Relaxed structures from a DFT study of N,N'-diisopropyl-N'',N''-dimethylguanidine adsorbed on hydroxylated α-Al2O3(0001), with 15.3 bridging OH per nm²

They can include metastable forms and reference structures, such as a clean host or a free molecule. Learned potentials proposed many of the starting structures, and made any amorphous part.

The free adsorbate (C9H21N3), relaxed in r2SCAN+rVV10:
33
C9H21N3
C 2.84 -1.05 -0.544
C 1.976 -0.627 0.645
C 2.834 -0.418 1.887
N 1.285 0.611 0.346
C 0.124 0.586 -0.198
N -0.529 -0.533 -0.715
C -1.912 -0.826 -0.302
C -2.02 -1.043 1.204
C -2.396 -2.035 -1.085
N -0.611 1.762 -0.312
C -1.198 2.076 -1.607
C -0.052 2.928 0.345
H 3.555 -0.257 -0.772
H 3.393 -1.965 -0.323
H 2.236 -1.217 -1.439
H 1.267 -1.445 0.869
H 3.377 -1.329 2.148
H 2.215 -0.125 2.735
H 3.556 0.381 1.705
H 0.051 -1.358 -0.648
H -2.521 0.039 -0.571
H -3.059 -1.198 1.503
H -1.445 -1.922 1.506
H -1.634 -0.177 1.745
H -2.34 -1.853 -2.159
H -1.782 -2.911 -0.855
H -3.426 -2.276 -0.823
H -2.08 2.705 -1.471
H -0.483 2.619 -2.241
H -1.484 1.165 -2.124
H 0.251 2.67 1.356
H -0.819 3.704 0.374
H 0.83 3.316 -0.18

A slab (Al49C9H42N3O84), relaxed in r2SCAN+rVV10 with the first 35 atoms held:
187
Lattice="12.5758 0 0 -6.2879 10.891 0 0 0 31" pbc="T T F"
Al 0.001 0 5
Al 8.085 1.556 5
Al 3.594 3.112 5
Al -0.897 4.668 5
Al 7.187 6.224 5
Al 2.696 7.78 5
Al -1.796 9.335 5
O 11.002 0.59 5.137
O 1.299 1.069 5.137
O 3.871 1.453 5.137
O 6.511 2.146 5.137
O 9.383 2.625 5.137
O -0.621 3.009 5.137
O 2.019 3.702 5.137
O 4.892 4.181 5.137
O 7.464 4.565 5.137
O -2.472 5.258 5.137
O 0.401 5.737 5.137
O 2.972 6.121 5.137
O 5.612 6.814 5.137
O -4.091 7.293 5.137
O -1.519 7.677 5.137
O 1.121 8.369 5.137
O 3.994 8.848 5.137
O 6.565 9.233 5.137
O -3.37 9.925 5.137
O -0.498 10.404 5.137
O 2.074 10.789 5.137
Al 5.391 1.038 6.002
Al 0.899 2.594 6.002
Al 8.984 4.149 6.002
Al 4.492 5.705 6.002
Al 0.001 7.261 6.002
Al -4.49 8.817 6.002
Al 3.594 10.373 6.002
Al 2.696 0.519 6.28
Al 10.779 2.075 6.282
Al 6.289 3.631 6.281
Al 1.797 5.187 6.281
Al -2.694 6.742 6.281
Al 5.391 8.298 6.28
Al 0.899 9.855 6.281
O 4.274 0.067 7.279
O 6.789 0.56 7.278
O 9.597 0.933 7.279
O -0.216 1.622 7.28
O 2.297 2.116 7.277
O 5.106 2.49 7.278
O 7.869 3.177 7.282
O 10.381 3.67 7.28
O 0.614 4.045 7.28
O 3.376 4.734 7.28
O 5.891 5.227 7.278
O 8.7 5.6 7.279
O -1.115 6.289 7.282
O 1.399 6.783 7.28
O 4.208 7.156 7.279
O 6.971 7.844 7.28
O -3.091 8.338 7.279
O -0.283 8.711 7.279
O 2.478 9.4 7.28
O 4.992 9.894 7.277
O -4.774 10.268 7.277
Al 3.594 3.111 8.148
Al 2.696 7.778 8.15
Al -1.794 9.336 8.149
Al -6.286 10.889 8.147
Al 8.085 1.554 8.155
Al -0.898 4.666 8.155
Al 7.189 6.221 8.151
Al 5.388 1.04 8.61
Al 0.892 2.594 8.612
Al 8.982 4.146 8.615
Al 4.49 5.706 8.61
Al -0.003 7.261 8.612
Al -4.492 8.817 8.61
Al 3.591 10.375 8.611
O 8.359 0.117 9.463
O 11.185 0.479 9.466
O 1.114 0.964 9.463
O 3.869 1.677 9.464
O 6.693 2.036 9.466
O 9.196 2.516 9.472
O -0.625 3.232 9.468
O 2.201 3.591 9.466
O 4.704 4.078 9.464
O 7.463 4.789 9.465
O -2.289 5.145 9.471
O 0.213 5.632 9.469
O 2.97 6.344 9.463
O 5.798 6.701 9.467
O 8.3 7.189 9.467
O -1.518 7.9 9.469
O 1.302 8.257 9.475
O 3.806 8.741 9.462
O 6.566 9.455 9.457
O -3.188 9.813 9.47
O -0.688 10.297 9.457
Al 2.695 0.517 10.388
Al 10.776 2.07 10.403
Al 6.289 3.628 10.384
Al 1.795 5.186 10.386
Al -2.693 6.741 10.389
Al 5.394 8.297 10.381
Al 0.895 9.855 10.384
Al 12.556 0.02 10.712
Al 8.064 1.569 10.732
Al 3.566 3.133 10.715
Al -0.922 4.683 10.729
Al 7.166 6.245 10.722
Al 2.678 7.798 10.719
Al -1.818 9.355 10.718
O 6.919 0.444 11.578
H 4.827 0.607 11.626
O 9.601 1.097 11.579
O -0.418 1.54 11.621
O 2.445 2 11.609
H 0.332 2.158 11.647
O 5.103 2.667 11.574
O 7.661 3.098 11.628
O -2.052 3.556 11.61
H 8.423 3.704 11.648
O 0.623 4.213 11.569
O 3.17 4.655 11.628
O 6.043 5.111 11.615
H 3.923 5.27 11.644
O 8.706 5.771 11.573
O -1.318 6.21 11.633
O 1.553 6.67 11.615
H -0.563 6.821 11.646
O 4.219 7.318 11.566
O 6.763 7.765 11.629
O -2.938 8.224 11.616
O -0.28 8.901 11.59
O 2.288 9.322 11.627
O 5.14 9.775 11.586
H 3.029 9.953 11.617
O -4.77 10.435 11.569
O -2.214 10.881 11.628
H 7.513 8.383 11.655
H 2.844 1.714 12.434
H 6.459 4.824 12.432
H 1.959 6.366 12.43
H -2.528 7.934 12.435
H 5.524 9.505 12.423
H 7.164 0.175 12.471
H 9.734 1.27 12.515
H 5.222 3 12.463
H -1.711 3.269 12.46
H 0.789 4.457 12.478
H 8.868 6.041 12.476
H 4.407 7.566 12.47
H -0.15 9.294 12.456
H -4.624 10.699 12.477
H 1.789 9.518 13.727
H 11.824 0.448 13.763
H 0.164 7.615 13.763
H 6.658 2.568 13.87
H 3.765 9.574 13.86
H 5.814 1.016 13.951
H -1.536 9.646 14.154
N 1.172 10.082 14.307
H 6.152 9.828 14.481
C 6.264 1.801 14.552
C 5.45 10.66 14.613
H 1.559 7.485 14.842
C 0.508 7.782 14.787
C 4.023 10.147 14.766
C 8.159 0.278 14.863
N 9.435 0.408 14.939
H 5.497 2.241 15.194
C 0.329 9.238 15.199
C -1.143 9.634 15.175
N 7.345 1.276 15.378
H -0.064 7.13 15.448
H 12.027 0.312 15.516
H 8.57 3.005 15.453
H -1.296 10.621 15.608
H -1.725 8.918 15.76
H 4.616 8.376 15.878
C 3.928 9.219 15.978
C 8.019 2.327 16.118
H 2.92 8.826 16.108
H 0.696 9.362 16.226
H 7.265 2.899 16.661
H 8.73 1.891 16.814
H 4.193 9.773 16.882

A slab (Al49C9H42N3O84), relaxed in r2SCAN+rVV10 with the first 35 atoms held:
187
Lattice="12.5758 0 0 -6.2879 10.891 0 0 0 31" pbc="T T F"
Al 0.001 0 5
Al 8.085 1.556 5
Al 3.594 3.112 5
Al -0.897 4.668 5
Al 7.187 6.224 5
Al 2.696 7.78 5
Al -1.796 9.335 5
O 11.002 0.59 5.137
O 1.299 1.069 5.137
O 3.871 1.453 5.137
O 6.511 2.146 5.137
O 9.383 2.625 5.137
O -0.621 3.009 5.137
O 2.019 3.702 5.137
O 4.892 4.181 5.137
O 7.464 4.565 5.137
O -2.472 5.258 5.137
O 0.401 5.737 5.137
O 2.972 6.121 5.137
O 5.612 6.814 5.137
O -4.091 7.293 5.137
O -1.519 7.677 5.137
O 1.121 8.369 5.137
O 3.994 8.848 5.137
O 6.565 9.233 5.137
O -3.37 9.925 5.137
O -0.498 10.404 5.137
O 2.074 10.789 5.137
Al 5.391 1.038 6.002
Al 0.899 2.594 6.002
Al 8.984 4.149 6.002
Al 4.492 5.705 6.002
Al 0.001 7.261 6.002
Al -4.49 8.817 6.002
Al 3.594 10.373 6.002
Al 2.696 0.519 6.281
Al 10.78 2.075 6.28
Al 6.289 3.631 6.281
Al 1.798 5.187 6.281
Al -2.694 6.743 6.28
Al 5.39 8.299 6.282
Al 0.899 9.854 6.28
O 4.275 0.065 7.28
O 6.788 0.56 7.277
O 9.598 0.933 7.277
O -0.217 1.622 7.279
O 2.298 2.116 7.278
O 5.106 2.489 7.279
O 7.868 3.178 7.279
O 10.382 3.671 7.278
O 0.615 4.044 7.28
O 3.377 4.732 7.282
O 5.89 5.227 7.279
O 8.699 5.601 7.279
O -1.113 6.288 7.28
O 1.4 6.782 7.278
O 4.208 7.155 7.28
O 6.969 7.845 7.281
O -3.093 8.338 7.277
O -0.282 8.712 7.277
O 2.479 9.4 7.28
O 4.992 9.895 7.278
O -4.775 10.267 7.279
Al 8.086 1.555 8.148
Al -0.897 4.666 8.149
Al -1.795 9.332 8.149
Al 0 0 8.15
Al 3.595 3.11 8.152
Al 7.187 6.223 8.153
Al 2.698 7.778 8.151
Al 5.387 1.038 8.611
Al 0.897 2.593 8.609
Al 8.979 4.151 8.61
Al 4.491 5.706 8.614
Al 0 7.26 8.609
Al -4.497 8.818 8.612
Al 3.592 10.372 8.612
O 8.359 0.121 9.458
O 11.186 0.482 9.467
O 1.109 0.964 9.459
O 3.869 1.674 9.463
O 6.693 2.035 9.468
O 9.195 2.522 9.462
O -0.621 3.231 9.467
O 2.202 3.587 9.472
O 4.705 4.075 9.469
O 7.462 4.79 9.465
O -2.287 5.145 9.466
O 0.216 5.63 9.467
O 2.972 6.342 9.468
O 5.795 6.702 9.473
O 8.299 7.188 9.465
O -1.517 7.899 9.459
O 1.305 8.254 9.466
O 3.808 8.742 9.466
O 6.558 9.454 9.465
O -3.187 9.81 9.468
O -0.683 10.299 9.465
Al 2.689 0.51 10.386
Al 10.776 2.073 10.384
Al 6.29 3.632 10.389
Al 1.8 5.182 10.389
Al -2.691 6.742 10.38
Al 5.389 8.299 10.405
Al 0.901 9.852 10.382
Al 12.558 0.012 10.719
Al 8.059 1.577 10.716
Al 3.574 3.125 10.723
Al -0.92 4.687 10.719
Al 7.166 6.25 10.725
Al 2.675 7.796 10.721
Al -1.814 9.356 10.718
O 6.942 0.442 11.611
H 4.828 0.598 11.644
O 9.603 1.107 11.556
O -0.407 1.548 11.633
O 2.445 1.992 11.601
H 0.343 2.17 11.61
O 5.114 2.654 11.572
O 7.663 3.097 11.629
O -2.046 3.556 11.608
H 8.415 3.712 11.648
O 0.618 4.212 11.578
O 3.17 4.646 11.634
O 6.042 5.114 11.612
O 8.709 5.767 11.567
O -1.316 6.207 11.629
O 1.552 6.663 11.615
H -0.562 6.821 11.647
O 4.211 7.329 11.582
O 6.764 7.769 11.63
O -2.927 8.215 11.603
O -0.273 8.878 11.567
O 2.277 9.325 11.612
O 5.129 9.792 11.606
H 3.035 9.935 11.61
O -4.769 10.443 11.569
O -2.214 10.875 11.629
H 3.924 5.26 11.66
H 7.496 8.409 11.653
H 7.346 0.16 12.436
H 2.821 1.654 12.418
H -1.658 3.274 12.44
H 6.436 4.829 12.44
H 1.961 6.384 12.438
H -2.503 7.911 12.41
H 9.729 1.363 12.47
H 5.279 2.914 12.478
H 0.758 4.524 12.472
H 8.882 6.025 12.472
H 4.379 7.602 12.485
H -0.107 9.15 12.47
H 5.414 9.576 12.5
H -4.68 10.768 12.475
H 0.448 1.202 13.763
H 2.113 3.132 13.782
H 3.053 10.187 13.779
H 11.091 1.095 13.872
H -4.311 8.14 13.851
H -3.527 9.721 13.878
H 3.808 1.1 14.174
N 1.101 0.64 14.3
H 8.705 0.802 14.484
C -3.938 8.937 14.506
C 3.13 10.872 14.623
C 10.837 0.514 14.775
C 1.739 2.949 14.793
H 0.682 3.23 14.824
C -5.857 10.423 14.849
N 5.445 10.268 14.935
H -3.143 8.536 15.14
C 3.402 1.108 15.19
C 1.928 1.492 15.199
N -5.022 9.435 15.344
H 6.361 7.684 15.415
H 2.281 3.601 15.479
H 2.848 10.328 15.528
H 3.556 0.118 15.617
H 3.972 1.824 15.785
H 10.216 2.268 15.898
C 10.92 1.438 15.991
H -0.654 1.85 16.118
C 6.906 8.366 16.082
H 1.555 1.363 16.224
H 7.675 7.803 16.613
H 6.194 8.783 16.789
H 10.671 0.875 16.893

A slab (Al49C9H42N3O84), relaxed in r2SCAN+rVV10 with the first 35 atoms held:
187
Lattice="12.5758 0 0 -6.2879 10.891 0 0 0 31" pbc="T T F"
Al 0.001 0 5
Al 8.085 1.556 5
Al 3.594 3.112 5
Al -0.897 4.668 5
Al 7.187 6.224 5
Al 2.696 7.78 5
Al -1.796 9.335 5
O 11.002 0.59 5.137
O 1.299 1.069 5.137
O 3.871 1.453 5.137
O 6.511 2.146 5.137
O 9.383 2.625 5.137
O -0.621 3.009 5.137
O 2.019 3.702 5.137
O 4.892 4.181 5.137
O 7.464 4.565 5.137
O -2.472 5.258 5.137
O 0.401 5.737 5.137
O 2.972 6.121 5.137
O 5.612 6.814 5.137
O -4.091 7.293 5.137
O -1.519 7.677 5.137
O 1.121 8.369 5.137
O 3.994 8.848 5.137
O 6.565 9.233 5.137
O -3.37 9.925 5.137
O -0.498 10.404 5.137
O 2.074 10.789 5.137
Al 5.391 1.038 6.002
Al 0.899 2.594 6.002
Al 8.984 4.149 6.002
Al 4.492 5.705 6.002
Al 0.001 7.261 6.002
Al -4.49 8.817 6.002
Al 3.594 10.373 6.002
Al 2.696 0.519 6.282
Al 10.78 2.075 6.28
Al 6.288 3.631 6.281
Al 1.797 5.187 6.28
Al -2.694 6.743 6.281
Al 5.391 8.298 6.281
Al 0.898 9.854 6.28
O 4.274 0.066 7.282
O 6.788 0.559 7.277
O 9.598 0.933 7.276
O -0.216 1.621 7.28
O 2.297 2.115 7.278
O 5.105 2.489 7.281
O 7.868 3.176 7.281
O 10.381 3.671 7.277
O 0.615 4.045 7.276
O 3.377 4.734 7.279
O 5.891 5.228 7.279
O 8.699 5.601 7.279
O -1.115 6.289 7.279
O 1.4 6.782 7.278
O 4.209 7.156 7.281
O 6.969 7.844 7.283
O -3.093 8.339 7.281
O -0.284 8.712 7.28
O 2.48 9.399 7.279
O 4.994 9.893 7.278
O -4.774 10.266 7.28
Al 8.085 1.552 8.148
Al -0.896 4.666 8.147
Al 2.696 7.777 8.149
Al 0.004 -0.001 8.151
Al 3.592 3.112 8.152
Al 7.188 6.222 8.153
Al -1.796 9.335 8.155
Al 5.381 1.039 8.614
Al 0.898 2.591 8.612
Al 8.979 4.15 8.611
Al 4.489 5.705 8.61
Al -0.004 7.263 8.609
Al -4.491 8.819 8.616
Al 3.594 10.371 8.608
O 8.365 0.119 9.456
O 11.186 0.474 9.464
O 1.113 0.96 9.464
O 3.861 1.675 9.468
O 6.693 2.031 9.471
O 9.197 2.52 9.465
O -0.625 3.233 9.457
O 2.203 3.596 9.462
O 4.702 4.078 9.463
O 7.461 4.785 9.466
O -2.291 5.147 9.467
O 0.211 5.634 9.461
O 2.972 6.343 9.468
O 5.793 6.697 9.477
O 8.298 7.187 9.469
O -1.521 7.902 9.465
O 1.307 8.257 9.465
O 3.809 8.742 9.468
O 6.565 9.452 9.469
O -3.188 9.815 9.478
O -0.684 10.3 9.465
Al 2.693 0.52 10.417
Al 10.783 2.072 10.38
Al 6.281 3.622 10.389
Al 1.792 5.184 10.383
Al -2.692 6.745 10.388
Al 5.393 8.294 10.391
Al 0.902 9.853 10.375
Al 12.556 0.015 10.72
Al 8.068 1.576 10.717
Al 3.569 3.122 10.721
Al -0.926 4.689 10.715
Al 7.167 6.239 10.725
Al 2.673 7.797 10.719
Al -1.816 9.363 10.727
O 6.959 0.432 11.601
O 9.609 1.098 11.566
O -0.417 1.546 11.606
O 2.423 2.014 11.593
H 0.344 2.153 11.595
O 5.109 2.664 11.57
O 7.669 3.093 11.637
O -2.042 3.553 11.611
H 8.428 3.702 11.648
O 0.617 4.22 11.554
O 3.18 4.657 11.636
O 6.053 5.099 11.619
H 3.928 5.279 11.623
O 8.709 5.767 11.572
O -1.32 6.209 11.628
O 1.545 6.667 11.607
H -0.565 6.822 11.646
O 4.21 7.323 11.585
O 6.764 7.759 11.635
O -2.939 8.224 11.614
O -0.271 8.877 11.564
O 2.278 9.318 11.628
O 5.144 9.775 11.616
H 3.034 9.93 11.644
O -4.776 10.443 11.592
O -2.219 10.876 11.639
H 4.793 0.632 11.677
H 7.516 8.375 11.663
H 7.406 0.118 12.391
H -1.633 3.272 12.434
H 6.492 4.751 12.4
H 1.931 6.383 12.439
H -2.539 7.937 12.438
H 5.562 9.498 12.436
H 9.777 1.373 12.467
H 2.618 1.855 12.527
H 5.158 3 12.475
H 0.743 4.474 12.468
H 8.875 6.034 12.475
H 4.342 7.661 12.471
H -0.096 9.134 12.468
H -4.614 10.742 12.489
H 0.226 2.401 13.72
H 6.351 1.954 13.831
H 5.59 6.041 13.819
H 2.024 4.173 13.856
H 4.014 4.301 13.903
H 6.082 0.232 14.014
N 4.632 3.636 14.351
C 6.062 1.187 14.545
H -0.332 3.885 14.534
C 0.358 3.037 14.595
H 6.697 3.93 14.635
N 2.662 2.339 14.699
C 3.951 2.477 14.713
C 1.801 3.515 14.715
H -2.564 10.477 14.676
C 5.642 5.777 14.878
N 4.725 1.401 15.059
C 5.751 4.27 15.081
H 6.51 6.279 15.308
H 6.799 1.149 15.356
H 4.749 6.161 15.379
C 4.062 0.2 15.521
H 0.099 2.449 15.48
C 1.958 4.333 15.999
H 1.237 5.154 16.023
H 3.195 0.466 16.119
H 2.956 4.757 16.094
H -1.518 10.512 16.119
C 5.783 3.93 16.566
H 5.863 2.858 16.74
H 1.777 3.69 16.864
H 6.642 4.419 17.027
H 4.879 4.286 17.064

A slab (Al49C9H42N3O84), relaxed in r2SCAN+rVV10 with the first 35 atoms held:
187
Lattice="12.5758 0 0 -6.2879 10.891 0 0 0 31" pbc="T T F"
Al 0.001 0 5
Al 8.085 1.556 5
Al 3.594 3.112 5
Al -0.897 4.668 5
Al 7.187 6.224 5
Al 2.696 7.78 5
Al -1.796 9.335 5
O 11.002 0.59 5.137
O 1.299 1.069 5.137
O 3.871 1.453 5.137
O 6.511 2.146 5.137
O 9.383 2.625 5.137
O -0.621 3.009 5.137
O 2.019 3.702 5.137
O 4.892 4.181 5.137
O 7.464 4.565 5.137
O -2.472 5.258 5.137
O 0.401 5.737 5.137
O 2.972 6.121 5.137
O 5.612 6.814 5.137
O -4.091 7.293 5.137
O -1.519 7.677 5.137
O 1.121 8.369 5.137
O 3.994 8.848 5.137
O 6.565 9.233 5.137
O -3.37 9.925 5.137
O -0.498 10.404 5.137
O 2.074 10.789 5.137
Al 5.391 1.038 6.002
Al 0.899 2.594 6.002
Al 8.984 4.149 6.002
Al 4.492 5.705 6.002
Al 0.001 7.261 6.002
Al -4.49 8.817 6.002
Al 3.594 10.373 6.002
Al 2.696 0.519 6.28
Al 10.779 2.075 6.282
Al 6.289 3.631 6.28
Al 1.797 5.187 6.281
Al -2.694 6.742 6.281
Al 5.39 8.299 6.281
Al 0.899 9.854 6.282
O 4.276 0.065 7.28
O 6.789 0.559 7.278
O 9.596 0.932 7.281
O -0.217 1.621 7.281
O 2.296 2.116 7.277
O 5.106 2.489 7.277
O 7.869 3.177 7.281
O 10.382 3.67 7.279
O 0.614 4.045 7.28
O 3.376 4.733 7.279
O 5.891 5.226 7.277
O 8.7 5.6 7.279
O -1.114 6.288 7.282
O 1.399 6.782 7.28
O 4.208 7.156 7.28
O 6.971 7.844 7.279
O -3.091 8.337 7.278
O -0.283 8.711 7.279
O 2.478 9.4 7.282
O 4.991 9.894 7.278
O -4.774 10.268 7.276
Al 3.595 3.11 8.147
Al 7.189 6.221 8.149
Al -1.793 9.334 8.15
Al -6.287 10.888 8.148
Al 8.084 1.555 8.155
Al -0.898 4.666 8.153
Al 2.694 7.779 8.153
Al 5.389 1.036 8.611
Al 0.893 2.595 8.611
Al 8.982 4.146 8.612
Al 4.487 5.707 8.61
Al -0.001 7.262 8.614
Al -4.491 8.815 8.608
Al 3.586 10.375 8.614
O 8.354 0.118 9.469
O 11.185 0.475 9.471
O 1.113 0.964 9.464
O 3.867 1.678 9.457
O 6.694 2.037 9.465
O 9.194 2.517 9.468
O -0.625 3.23 9.467
O 2.2 3.591 9.468
O 4.703 4.079 9.462
O 7.464 4.787 9.466
O -2.29 5.145 9.469
O 0.213 5.631 9.47
O 2.97 6.345 9.464
O 5.799 6.7 9.464
O 8.3 7.187 9.467
O -1.52 7.897 9.468
O 1.302 8.257 9.476
O 3.807 8.743 9.465
O 6.568 9.455 9.457
O -3.187 9.81 9.463
O -0.685 10.295 9.464
Al 2.698 0.517 10.379
Al 10.774 2.067 10.398
Al 6.287 3.627 10.383
Al 1.797 5.187 10.389
Al -2.693 6.738 10.388
Al 5.394 8.297 10.374
Al 0.894 9.853 10.409
Al 12.56 0.02 10.716
Al 8.062 1.566 10.73
Al 3.567 3.133 10.715
Al -0.921 4.684 10.724
Al 7.165 6.241 10.719
Al 2.676 7.804 10.725
Al -1.818 9.35 10.718
O 6.916 0.453 11.598
H 4.835 0.597 11.597
O 9.603 1.098 11.575
O -0.415 1.539 11.629
O 2.451 1.997 11.612
H 0.337 2.157 11.639
O 5.111 2.664 11.555
O 7.669 3.098 11.635
O 10.518 3.556 11.598
H 8.428 3.708 11.633
O 0.619 4.21 11.573
O 3.171 4.652 11.629
O 6.041 5.11 11.612
H 3.925 5.266 11.642
O 8.703 5.768 11.576
O -1.322 6.205 11.634
O 1.553 6.668 11.616
O 4.223 7.317 11.557
O 6.768 7.763 11.629
O -2.943 8.221 11.614
H 7.525 8.373 11.646
O -0.286 8.886 11.59
O 2.272 9.322 11.63
O 5.163 9.769 11.605
H 2.998 9.968 11.647
O -4.762 10.433 11.566
O -2.214 10.881 11.607
H -0.57 6.821 11.66
H 2.864 1.714 12.432
H -1.702 3.272 12.442
H 6.446 4.815 12.431
H 1.953 6.378 12.439
H -2.528 7.941 12.434
H 5.602 9.447 12.397
H 7.137 0.259 12.517
H 9.708 1.331 12.505
H 5.24 2.926 12.466
H 0.78 4.474 12.478
H 8.856 6.074 12.47
H 4.429 7.531 12.466
H -0.132 9.19 12.486
H -4.594 10.708 12.467
H 4.742 0.857 13.719
H 3.604 9.13 13.73
H 6.684 2.471 13.825
H -0.755 2.344 13.903
H 4.377 10.688 13.947
H 8.792 2.51 14.329
H 4.276 2.419 14.439
H -1.613 3.788 14.516
C 3.909 9.867 14.481
C 4.897 1.526 14.565
N 9.286 1.67 14.607
C 6.371 1.896 14.713
H 1.386 8.759 14.747
N 7.119 0.645 14.786
C -1.149 2.836 14.797
C 8.403 0.616 14.865
H 4.633 9.413 15.165
N 2.736 10.321 15.216
H 4.566 1.008 15.469
C 10.426 1.94 15.509
H -0.311 3.068 15.457
C 1.875 9.225 15.613
H 10.9 0.979 15.703
H 5.853 3.624 15.911
C 6.536 2.772 15.956
H 7.546 3.16 16.07
H 2.49 8.477 16.116
H 1.103 9.586 16.288
H 9.598 3.535 16.73
H 6.296 2.19 16.849
C 9.998 2.525 16.85
H 9.238 1.904 17.325
H 10.858 2.588 17.521

The free adsorbate (C9H21N3), relaxed in r2SCAN+rVV10:
33
C9H21N3
C 3.625 0.242 -0.578
C 2.233 -0.31 -0.299
C 2.252 -1.255 0.902
N 1.34 0.807 -0.049
C 0.072 0.665 -0.172
N -0.592 -0.433 -0.738
C -1.486 -1.249 0.121
C -1.396 -2.688 -0.368
C -2.928 -0.767 0.107
N -0.782 1.665 0.284
C -1.749 2.192 -0.671
C -0.159 2.716 1.068
H 3.977 0.806 0.288
H 4.333 -0.563 -0.784
H 3.604 0.918 -1.433
H 1.936 -0.892 -1.19
H 2.954 -2.077 0.747
H 1.262 -1.676 1.09
H 2.555 -0.702 1.794
H 0.085 -1.036 -1.182
H -1.12 -1.204 1.156
H -2.03 -3.339 0.234
H -1.728 -2.753 -1.407
H -0.372 -3.064 -0.309
H -3.017 0.235 0.522
H -3.32 -0.764 -0.912
H -3.545 -1.437 0.71
H -2.6 2.622 -0.14
H -1.295 2.981 -1.288
H -2.099 1.399 -1.324
H 0.473 2.277 1.835
H -0.95 3.307 1.533
H 0.466 3.375 0.453
